Relaxed surfaces of SrNbO3 (I4/mcm)

Miller indices refer to the conventional cell with roughly a = 5.7 Å, c = 8.1 Å. A slab's termination, or an adsorbate's site, needn't be the most stable one. Unless it was free, the lattice is the bulk crystal's, which may come from another functional.

A (321) slab (14 Nb, 42 O and 14 Sr atoms, net moment 2.3 μB), relaxed in r2SCAN with the first 25 atoms held:
70
Lattice="5.7086 0 0 -2.731 14.826 0 0 0 26.0004" pbc="T T F"
O 4.294 1.439 11.105
O 1.439 1.374 11.337
Sr 0.074 8.787 11.337
O 2.759 8.951 11.383
Nb 2.879 2.747 11.724
O 4.318 4.121 12.111
O 0.268 11.369 12.064
Sr 2.953 11.534 12.111
O 1.464 4.056 12.342
Nb 0.049 5.495 12.498
O 4.343 6.933 12.653
O 1.489 6.868 12.884
Sr 0.123 14.281 12.884
O 2.808 14.446 12.931
Nb 2.928 8.242 13.271
O 3.048 2.038 13.612
Sr 0.025 2.203 13.658
O -1.341 9.616 13.658
O 1.513 9.55 13.89
Nb 0.099 10.989 14.045
O -1.316 12.428 14.2
Sr 2.904 4.95 14.432
O 1.538 12.363 14.432
O -0.12 5.114 14.478
Nb 2.978 13.736 14.819
O 3.025 2.301 7.297
O 1.217 4.985 7.938
Nb 2.819 3.977 7.961
O 4.272 5.148 8.292
O -0.115 12.913 8.431
Sr 3.061 12.575 8.508
Nb 0.074 6.555 8.667
O 0.203 0.27 9.001
Sr 2.81 0.469 8.973
O 1.554 7.841 8.997
O -1.327 7.884 9.184
Nb 2.926 9.216 9.407
O 1.531 10.74 9.631
O 2.66 3.497 9.815
Sr 0.028 3.356 9.936
O -1.366 10.706 9.853
Nb 0.116 12.005 10.104
O 0.222 5.859 10.515
Sr 2.928 6.113 10.618
O 1.566 13.41 10.6
Nb 0.009 0.007 10.894
O -1.327 13.35 10.872
O 1.422 0.331 15.131
O 3.096 7.528 15.166
Sr 0.088 7.621 15.225
O 4.292 0.229 15.409
Nb 2.883 1.657 15.587
O 1.473 3.133 15.709
Sr 2.977 10.496 15.879
O 4.304 3.066 15.955
O -0.078 10.652 16.058
Nb 0.034 4.488 16.46
O 3.22 13.104 16.649
O 1.504 5.799 16.716
Sr 0.052 13.206 16.8
O 4.329 5.758 16.934
Nb 2.939 7.259 17.169
Sr 0.109 1.236 17.289
O 1.528 8.721 17.398
O 2.67 1.264 17.5
O -1.459 8.74 17.605
Nb 0.074 9.905 17.856
Sr 2.796 3.879 18.015
O 0.257 3.538 18.119
O 0.233 11.53 18.646

A (001) slab (6 Nb, 18 O and 6 Sr atoms, net moment 1.1 μB), relaxed in r2SCAN with the first 10 atoms held:
30
Lattice="5.6838 0 0 0 5.6838 0 0 0 25.5349" pbc="T T F"
O 0 0 11.754
Sr 2.842 0 11.754
Sr 0 2.842 11.754
O 2.842 2.842 11.754
Nb 0 0 13.781
O 1.591 1.251 13.781
O 4.433 1.591 13.781
Nb 2.842 2.842 13.781
O 1.251 4.093 13.781
O 4.093 4.433 13.781
O 0 0 7.722
O 2.842 2.842 7.722
Sr 2.842 0 7.855
Sr 0 2.842 7.855
Nb 0 0 9.704
O 4.082 1.24 9.732
O 1.24 1.602 9.732
Nb 2.842 2.842 9.704
O 4.444 4.082 9.732
O 1.602 4.444 9.732
O 0 0 15.799
O 2.842 2.842 15.799
Sr 2.842 0 15.935
Sr 0 2.842 15.935
Nb 0 0 17.732
Nb 2.842 2.842 17.732
O 1.421 1.421 17.771
O 4.262 1.421 17.771
O 1.421 4.263 17.771
O 4.263 4.262 17.771

A (110) slab (6 Nb, 18 O and 6 Sr atoms, net moment 1 μB), relaxed in r2SCAN with the first 10 atoms held:
30
Lattice="5.7086 0 0 -0.0493 5.7083 0 0 0 25.6884" pbc="T T F"
Sr 2.854 0 11.719
O 0.169 0.171 11.719
O 2.66 2.683 11.719
Sr -0.025 2.854 11.719
O 4.244 4.281 13.488
Nb 0 0 13.729
O 4.269 1.427 13.729
Nb 2.83 2.854 13.729
O 1.39 4.281 13.729
O 1.415 1.427 13.969
O 3.067 3.093 7.745
O 5.422 5.469 7.745
Sr 5.587 2.95 7.871
Sr 2.902 5.613 7.871
O 1.415 1.427 9.438
Nb 0.007 0.007 9.688
O 4.269 1.427 9.71
Nb 2.823 2.847 9.688
O 1.39 4.281 9.71
O 4.244 4.281 9.993
O 2.966 2.992 15.736
O 5.522 5.57 15.736
Sr 2.842 0.012 15.869
Sr -0.013 2.842 15.869
O 1.415 1.427 17.577
O 4.269 1.427 17.685
Nb 2.848 2.873 17.661
O 1.39 4.281 17.685
Nb 5.641 5.689 17.661
O 4.244 4.281 17.845

A (100) slab (8 Nb, 24 O and 8 Sr atoms, net moment 5.3 μB), relaxed in r2SCAN:
40
Lattice="5.6838 0 0 0 8.1079 0 0 0 26.4273" pbc="T T F"
O 1.685 0 7.915
O 3.998 4.054 7.915
Sr 2.842 2.027 8.801
Sr 2.842 6.081 8.801
Nb 0.153 0 8.947
Nb 5.531 4.054 8.947
O 0 2.027 8.996
O 0 6.081 8.996
O 4.001 0 10.173
O 1.683 4.054 10.173
O 1.108 0 10.717
O 4.576 4.054 10.717
Nb 2.854 0 11.765
Sr 0 2.027 11.804
O 2.842 2.027 11.79
Nb 2.829 4.054 11.765
Sr 0 6.081 11.804
O 2.842 6.081 11.79
O 4.454 0 12.999
O 1.23 4.054 12.999
O 1.612 0 13.429
O 4.072 4.054 13.429
O 0 2.027 14.637
Sr 2.842 2.027 14.624
O 0 6.081 14.637
Sr 2.842 6.081 14.624
Nb 0.012 0 14.663
Nb 5.671 4.054 14.663
O 3.95 0 15.71
O 1.734 4.054 15.71
O 1.159 0 16.255
O 4.525 4.054 16.255
O 2.842 2.027 17.431
O 2.842 6.081 17.431
Nb 2.995 0 17.481
Nb 2.689 4.054 17.481
Sr 0 2.027 17.626
Sr 0 6.081 17.626
O 4.527 0 18.512
O 1.156 4.054 18.512

A (211) slab (10 Nb, 30 O and 10 Sr atoms, net moment 1.2 μB), relaxed in r2SCAN with the first 17 atoms held:
50
Lattice="5.7086 0 0 -2.7803 9.4588 0 0 0 27.5274" pbc="T T F"
Nb 2.928 7.751 11.945
Sr 2.904 4.314 12.551
O -0.12 4.468 12.624
O -1.341 9.043 12.551
O 1.513 8.941 12.769
Nb 2.879 0.876 13.157
O 1.464 2.27 13.546
O 3.098 6.743 13.691
O 4.318 2.168 13.764
Sr 0.074 6.897 13.764
Nb 0.049 3.46 14.37
Sr 0.025 0.022 14.976
O 2.709 0.177 15.049
O 1.489 4.752 14.976
O -1.365 4.649 15.194
Nb 2.928 6.043 15.583
O 1.513 7.438 15.971
Sr -0.121 3.634 7.831
O 1.482 1.792 7.961
O 3.094 3.922 7.973
O -1.49 8.22 8.139
Nb 0.411 0.319 8.543
O 4.48 1.502 8.818
O 0.309 5.789 8.911
Sr 2.991 6.163 8.956
Nb 2.834 2.607 9.344
Sr 0.135 8.551 10.211
O 2.62 8.767 10.188
O 1.371 3.619 10.295
O 4.256 3.877 10.292
Nb 0.048 5.153 10.7
O -1.325 6.591 11.129
O 3.037 1.565 11.244
Sr -0.077 1.779 11.434
O 1.527 6.388 11.364
O 0.211 2.427 16.114
Sr 2.925 2.498 16.189
O -1.356 7.356 16.207
Nb 0.099 8.647 16.933
Sr 0.095 5.252 17.306
O 4.338 0.475 17.359
O 2.763 5.321 17.481
O 1.469 0.397 17.596
Nb 0.07 1.824 18.023
O 0.337 7.481 18.407
O 4.362 3.206 18.502
Sr 2.875 7.76 18.643
O 1.366 3.198 18.725
Nb 2.907 4.307 19.145
O 3.069 5.774 20.177

A (111) slab (12 Nb, 36 O and 12 Sr atoms, net moment 4.9 μB), relaxed in r2SCAN with the first 24 atoms held:
60
Lattice="8.0382 0 0 -4.0191 9.0494 0 0 0 26.2029" pbc="T T F"
Sr 2.01 0.924 11.301
Sr 6.029 0.924 11.301
O 0 5.448 11.301
O 4.019 5.448 11.301
O -2.01 7.371 11.986
O 0.241 2.74 12.201
O 3.778 2.74 12.201
Nb 0 7.264 12.201
Nb 4.019 7.264 12.201
O 2.01 7.157 12.417
O 0 0.031 13.101
O 4.019 0.031 13.101
Sr -2.01 4.556 13.101
Sr 2.01 4.556 13.101
O 6.029 1.954 13.786
Nb 0 1.847 14.002
Nb 4.019 1.847 14.002
O -0.241 6.372 14.002
O 4.26 6.372 14.002
O 2.01 1.74 14.217
O 0 3.663 14.902
O 4.019 3.663 14.902
Sr -2.01 8.188 14.902
Sr 2.01 8.188 14.902
O 0.068 7.276 7.86
O 3.951 7.276 7.86
Sr 6.029 2.657 8.03
Sr 2.01 5.827 8.5
O 6.029 0.183 8.569
O -0.332 4.462 8.653
O 4.351 4.462 8.653
Nb 0.006 8.909 8.675
Nb 4.013 8.909 8.675
O -2.01 8.968 8.83
Sr -2.01 6.265 9.202
O -0.059 1.841 9.582
O 4.078 1.841 9.582
O 2.01 3.798 10.224
Nb 0.025 3.652 10.339
Nb 3.994 3.652 10.339
O 0.181 8.316 10.518
O 3.838 8.316 10.518
O 6.029 3.512 10.67
O 2.01 5.643 15.507
O -0.282 0.989 15.814
O 4.301 0.989 15.814
O -2.01 5.349 15.946
Nb -0.024 5.471 15.856
Nb 4.043 5.471 15.856
O 0.077 7.311 16.634
O 3.942 7.311 16.634
Sr 2.01 2.836 16.728
Sr 6.029 2.827 16.763
O 2.01 0.26 17.467
O 0.398 4.592 17.486
O 3.621 4.592 17.486
Nb 0 0.119 17.585
Nb 4.019 0.119 17.585
O 2.01 9.046 17.894
Sr 2.01 6.351 18.142

A (211) slab (10 Nb, 30 O and 10 Sr atoms, net moment 0.3 μB), relaxed in r2SCAN with the first 17 atoms held:
50
Lattice="5.7086 0 0 -2.7803 9.4588 0 0 0 27.4548" pbc="T T F"
Nb 0.049 6.875 11.872
Sr 0.025 3.438 12.478
O 1.489 8.167 12.478
O 2.709 3.592 12.551
O -1.365 8.065 12.696
Nb 0 0 13.085
O 4.294 1.394 13.473
O 0.219 5.867 13.618
O 1.439 1.292 13.691
Sr 2.904 6.021 13.691
Nb 2.879 2.584 14.297
O 4.318 3.876 14.904
Sr 0.074 8.605 14.904
O 2.759 8.76 14.976
O 1.464 3.773 15.122
Nb 0.049 5.167 15.51
O -1.365 6.562 15.899
O 0.242 7.258 7.348
O -0.153 2.872 7.863
Nb 0.028 8.74 8.344
Sr 0.003 5.172 8.608
O 1.247 0.37 8.675
O 4.273 0.363 9.044
O 3.179 5.309 8.984
Nb -0.011 1.822 9.289
O 1.459 2.979 10.119
O -0.144 7.828 10.086
Sr 2.918 7.803 10.146
O 4.325 2.915 10.356
Nb 2.896 4.345 10.537
O 1.434 5.67 11.054
O 0.206 0.728 11.258
Sr 2.842 1.012 11.251
O -1.422 5.561 11.425
O 3.082 1.558 16.028
Sr -0.022 1.723 15.994
O 1.51 6.42 16.184
Nb 2.911 7.797 16.777
Sr 2.997 4.484 17.319
O -1.502 9.244 17.322
O -0.212 4.32 17.37
O 1.384 8.869 17.497
Nb 2.775 1.019 18.058
Sr 0.163 6.689 18.495
O 3.271 6.899 18.466
O 4.56 1.991 18.582
Nb 0.498 3.127 18.921
O 1.585 1.607 19.526
O 1.31 4.664 19.48
Sr 2.857 9.256 19.562

A (321) slab (14 Nb, 42 O and 14 Sr atoms, net moment 3.3 μB), relaxed in r2SCAN with the first 29 atoms held:
70
Lattice="5.7086 0 0 -2.731 14.826 0 0 0 27.0058" pbc="T T F"
O 3.048 2.038 11.522
Sr 0.025 2.203 11.569
O -1.341 9.616 11.569
O 1.513 9.55 11.8
Nb 0.099 10.989 11.955
O -1.316 12.428 12.111
Sr 2.904 4.95 12.342
O 1.538 12.363 12.342
O -0.12 5.114 12.389
Nb 2.978 13.736 12.729
O 1.439 0.284 13.116
O 3.098 7.533 13.07
Sr 0.074 7.697 13.116
O 4.294 0.219 13.348
Nb 2.879 1.658 13.503
O 1.464 3.097 13.658
O 4.318 3.031 13.89
Sr 2.953 10.444 13.89
O -0.071 10.609 13.936
Nb 0.049 4.405 14.277
O 3.147 13.027 14.617
O 1.489 5.779 14.663
Sr 0.123 13.192 14.663
O 4.343 5.713 14.895
Nb 2.928 7.152 15.05
O 1.513 8.591 15.206
Sr 0.025 1.113 15.437
O -1.341 8.526 15.437
O 2.709 1.278 15.484
O 2.68 3.648 7.895
Sr 0.151 3.269 7.953
O 3.297 12.993 8.282
O 0.244 5.868 8.497
Sr 2.832 5.927 8.717
Nb -2.685 14.706 8.81
O 4.384 1.543 9.108
O 1.458 1.402 9.282
O 2.716 8.861 9.322
Nb 2.91 2.672 9.544
Sr 0.171 8.816 9.487
O 0.304 11.22 10.037
Sr 2.895 11.427 10.008
O 4.283 4.16 10.086
O 1.435 4.029 10.306
Nb 0.048 5.502 10.401
O 4.375 6.946 10.604
O 1.505 6.832 10.845
Sr 0.142 14.32 10.817
O 2.797 14.465 10.862
Nb 2.942 8.251 11.171
Nb 0.084 9.956 15.966
O 0.203 3.779 16.18
Sr 2.923 3.806 16.184
O 1.528 11.27 16.191
O -1.365 11.176 16.4
Nb 2.974 12.77 16.599
O 1.545 14.127 16.814
Sr 0.08 6.637 16.876
O 2.767 6.724 17.043
O -1.309 14.105 16.968
Nb 2.844 0.648 17.3
O 0.329 9.011 17.599
O 4.322 2.015 17.684
Sr 2.86 9.324 17.759
O 1.497 2.01 17.885
Nb 0.053 3.317 18.069
O 4.329 4.818 18.4
O 1.306 4.885 18.625
Nb 2.87 5.979 18.819
O 3.025 7.579 19.634

A (101) slab (12 Nb, 36 O and 12 Sr atoms, net moment 2 μB), relaxed in r2SCAN with the first 22 atoms held:
60
Lattice="5.7086 0 0 -0.0493 9.8589 0 0 0 29.3624" pbc="T T F"
Nb 2.879 4.901 12.354
Nb 0 9.831 12.354
O 1.464 3.879 13.378
O 4.294 8.808 13.378
Sr 2.904 1.61 13.518
O 4.318 4.075 13.518
Sr 0.025 6.54 13.518
O 1.439 9.004 13.518
O 5.588 1.511 13.657
O 2.709 6.441 13.657
Nb 0.049 3.249 14.681
Nb 2.879 8.178 14.681
O 3.098 0.057 15.705
O 0.219 4.986 15.705
O 1.489 2.422 15.845
Sr 2.904 4.887 15.845
O 4.318 7.352 15.845
Sr 0.025 9.816 15.845
O 4.343 2.618 15.984
O 1.464 7.548 15.984
Nb 2.928 1.596 17.008
Nb 0.049 6.525 17.008
O 5.163 7.891 8.226
Nb 3.276 7.93 8.326
Sr 2.858 4.514 8.792
O 1.843 6.77 8.776
O 4.347 2.193 8.914
Sr 0.207 0.316 8.963
O 1.533 2.442 9.043
O 5.264 5.008 9.024
O 2.728 9.636 9.049
Nb 5.662 6.607 9.839
Nb 2.96 1.626 9.991
Sr 0.044 3.359 10.962
O 0.217 8.326 10.982
O 3.1 3.336 11.089
O 1.322 5.687 11.223
O 4.285 0.751 11.274
O 1.464 0.965 11.342
O 4.268 6.014 11.369
Sr 2.793 8.126 11.404
O 1.539 0.483 17.993
O 4.343 5.532 18.021
Sr 2.964 8.23 17.959
O 4.485 0.81 18.14
O 1.522 5.746 18.089
O 2.707 3.162 18.273
Sr 0.054 3.138 18.4
O 5.541 8.03 18.381
Nb 2.848 4.871 19.371
Nb 0.096 9.749 19.523
O 0.544 1.489 20.339
O 4.274 4.056 20.32
O 3.03 6.72 20.314
O 1.46 4.304 20.448
Sr 5.601 6.181 20.4
Sr 2.949 1.983 20.571
O 3.914 9.586 20.586
Nb 2.482 8.426 21.036
O 0.595 8.465 21.137

A (114) slab (12 Nb, 36 O and 12 Sr atoms, net moment 2.8 μB), relaxed in r2SCAN with the first 20 atoms held:
60
Lattice="8.0382 0 0 4.0191 9.0026 0 0 0 25.4625" pbc="T T F"
O 6.029 5.629 11.32
O 4.019 0.913 11.428
O 8.038 0.913 11.428
Nb 4.019 5.414 11.428
Nb 8.038 5.414 11.428
O 10.048 5.199 11.536
O 4.26 3.62 12.333
O 7.797 3.62 12.333
Sr 6.029 8.121 12.333
Sr 10.048 8.121 12.333
O 2.01 2.04 13.129
Nb 4.019 1.826 13.238
Nb 8.038 1.826 13.238
O 4.019 6.327 13.238
O 8.038 6.327 13.238
O 6.029 1.611 13.346
O 0.241 0.031 14.143
O 3.778 0.031 14.143
Sr 6.029 4.533 14.143
Sr 10.048 4.533 14.143
O 6.029 3.638 7.938
O 2.01 3.744 7.883
Nb 4.01 3.5 8
Nb 8.047 3.5 8
O 4.027 7.711 8.095
O 8.031 7.711 8.095
O 3.931 1.761 8.767
O 8.126 1.761 8.767
Sr 6.029 6.359 8.772
Sr 10.048 6.362 8.806
O 4.019 4.774 9.468
O 8.038 4.774 9.468
Nb 4.005 8.892 9.508
Nb 8.052 8.892 9.508
O 6.029 0.077 9.664
O 6.029 8.854 9.797
Sr 2.01 2.469 10.533
Sr 6.029 2.504 10.552
O 3.813 7.265 10.708
O 8.245 7.265 10.708
O 4.034 2.873 14.943
O 8.024 2.873 14.943
O 6.029 6.997 15.047
Nb 4.037 7.255 15.05
Nb 8.02 7.255 15.05
O 10.048 7.448 15.018
O 3.83 5.43 15.895
O 8.227 5.43 15.895
Sr 6.029 0.847 16.218
Sr 2.01 0.805 16.422
O 6.029 3.837 16.727
Nb 4.016 3.496 16.835
Nb 8.041 3.496 16.835
O 2.01 3.594 16.862
O 4.139 7.956 16.864
O 7.919 7.956 16.864
Sr 10.048 6.232 17.433
O 4.115 1.813 17.533
O 7.942 1.813 17.533
Sr 6.029 6.245 17.469

A (103) slab (10 Nb, 30 O and 10 Sr atoms, net moment 1.9 μB), relaxed in r2SCAN with the first 16 atoms held:
50
Lattice="5.6838 0 0 -2.8419 9.4405 0 0 0 27.75" pbc="T T F"
Nb 2.842 4.307 12.044
O 1.251 3.178 12.582
O 4.093 2.87 12.728
O 0 7.744 12.655
Sr 2.842 7.744 12.655
Nb 0 1.741 13.265
O 1.591 0.611 13.802
O 4.433 0.304 13.948
Sr 0 5.178 13.875
O 2.842 5.178 13.875
Nb 0 8.615 14.485
O -1.591 7.485 15.022
O 0 2.611 15.095
Sr 2.842 2.611 15.095
O 1.251 7.178 15.168
Nb 2.842 6.048 15.706
O 2.714 4.045 7.491
Nb 2.866 2.532 8.457
O 4.46 1.513 8.846
O 1.458 1.322 9.016
Sr 2.888 6.031 8.983
O -0.141 5.769 9.188
Nb -0.018 0.097 9.585
O 1.307 8.274 10.137
O 2.882 3.434 10.201
Sr -0.013 3.507 10.309
O -1.543 8.083 10.29
Nb -0.003 6.89 10.704
O 1.593 5.741 11.349
O -0.015 0.808 11.445
Sr 2.816 0.76 11.446
O -1.269 5.496 11.597
Sr 5.591 0.091 16.246
O -1.256 4.917 16.326
O 1.595 4.583 16.371
O 0.045 9.435 16.363
Nb 0.024 3.446 16.948
O 4.134 2.244 17.345
O 1.259 1.924 17.537
Sr 0.12 6.84 17.509
O 2.645 6.994 17.543
Nb 2.789 0.922 18.341
O 0.112 4.178 18.732
Sr 3.047 4.476 18.708
O 1.617 9.254 18.771
Nb -2.402 8.067 19.154
O 3.089 2.231 19.716
O -1.551 6.548 19.688
O 1.473 0.125 19.755
Sr -0.116 1.979 19.837

A (301) slab (12 Nb, 36 O and 12 Sr atoms, net moment 4.1 μB), relaxed in r2SCAN with the first 23 atoms held:
60
Lattice="5.6838 0 0 -2.8419 12.4895 0 0 0 27.0605" pbc="T T F"
O 4.093 4.232 11.39
Nb 0 0 11.685
O -1.251 8.257 11.981
O 0 1.974 12.147
Sr 2.842 1.974 12.147
O 1.591 8.18 12.312
Nb 0 3.948 12.608
O 1.251 12.205 12.903
O 0 5.921 13.069
Sr 2.842 5.921 13.069
O -1.591 12.127 13.235
Nb 0 7.895 13.53
O 1.591 3.663 13.826
O 0 9.869 13.991
Sr 2.842 9.869 13.991
O 4.433 3.586 14.157
Nb 0 11.843 14.453
O -1.591 7.611 14.748
Sr 0 1.327 14.914
O 2.842 1.327 14.914
O 1.251 7.533 15.08
Nb 2.842 3.301 15.375
O 1.591 11.558 15.671
O 0.566 12.018 7.809
O 0.985 0.943 8.116
Sr 2.665 11.158 8.503
O 4.47 5.035 8.731
Nb 2.634 0.748 8.91
O 3.029 2.611 9.287
Sr -0.051 2.853 9.342
O -1.547 9.108 9.396
O 1.328 9.069 9.623
Nb 2.98 4.699 9.754
Sr 0.017 6.889 9.936
O 4.492 0.366 10.162
O 2.736 6.639 10.314
O 1.755 0.116 10.545
Nb 2.853 8.579 10.615
O 1.29 4.233 11.069
Sr -0.002 10.406 11.22
O 2.854 10.522 11.363
Sr -0.044 5.299 15.643
O 2.875 5.251 15.935
O -1.282 11.486 15.982
O 1.112 3.063 16.441
Nb 2.789 7.2 16.519
Sr -0.083 9.299 16.617
O 2.89 9.196 16.803
O 4.074 2.857 16.93
Nb 2.666 11.078 17.29
O -0.937 7.097 17.4
Sr 2.864 0.537 17.713
O -0.033 0.67 17.704
Nb 0.239 2.528 18.103
O 1.142 10.894 18.3
Nb 0.537 6.505 18.467
O 2.416 6.648 18.522
O 0.111 4.642 18.588
Sr 3.186 4.317 18.697
O 1.785 2.356 19.108

A (111) slab (12 Nb, 36 O and 12 Sr atoms, net moment 5.4 μB), relaxed in r2SCAN with the first 24 atoms held:
60
Lattice="8.0382 0 0 -4.0191 9.0494 0 0 0 26.2029" pbc="T T F"
Sr 2.01 0.924 11.301
Sr 6.029 0.924 11.301
O 0 5.448 11.301
O 4.019 5.448 11.301
O -2.01 7.371 11.986
O 0.241 2.74 12.201
O 3.778 2.74 12.201
Nb 0 7.264 12.201
Nb 4.019 7.264 12.201
O 2.01 7.157 12.417
O 0 0.031 13.101
O 4.019 0.031 13.101
Sr -2.01 4.556 13.101
Sr 2.01 4.556 13.101
O 6.029 1.954 13.786
Nb 0 1.847 14.002
Nb 4.019 1.847 14.002
O -0.241 6.372 14.002
O 4.26 6.372 14.002
O 2.01 1.74 14.217
O 0 3.663 14.902
O 4.019 3.663 14.902
Sr -2.01 8.188 14.902
Sr 2.01 8.188 14.902
Sr 6.07 2.702 7.992
O 3.889 7.162 7.965
O 6.003 0.14 8.426
Nb 3.873 8.873 8.595
Nb 3.875 0.018 8.66
O 4.424 4.394 8.691
O -0.367 4.582 8.722
O -2.04 8.842 8.744
Sr 1.906 6.198 9.198
Sr -2.143 6.263 9.39
O -0.1 1.848 9.541
O 4.13 1.779 9.639
Nb 0.005 3.635 10.331
O 2.004 3.76 10.251
Nb 3.994 3.639 10.351
O 0.281 8.111 10.403
O 3.83 8.322 10.499
O 6.035 3.497 10.718
O 2.003 5.615 15.485
O 4.208 0.79 15.704
O -0.281 1 15.8
Nb -0.005 5.476 15.872
Nb 4.044 5.473 15.852
O -2.004 5.352 15.952
O 3.908 7.333 16.564
O 0.1 7.264 16.661
Sr 2.143 2.849 16.812
Sr 6.132 2.914 17.005
Nb 0.144 0.044 17.543
O 2.04 0.269 17.459
O 0.367 4.529 17.481
O 3.615 4.717 17.512
Nb 4.165 0.238 17.608
O 2.035 8.972 17.777
O 4.149 1.949 18.237
Sr 1.968 6.409 18.211
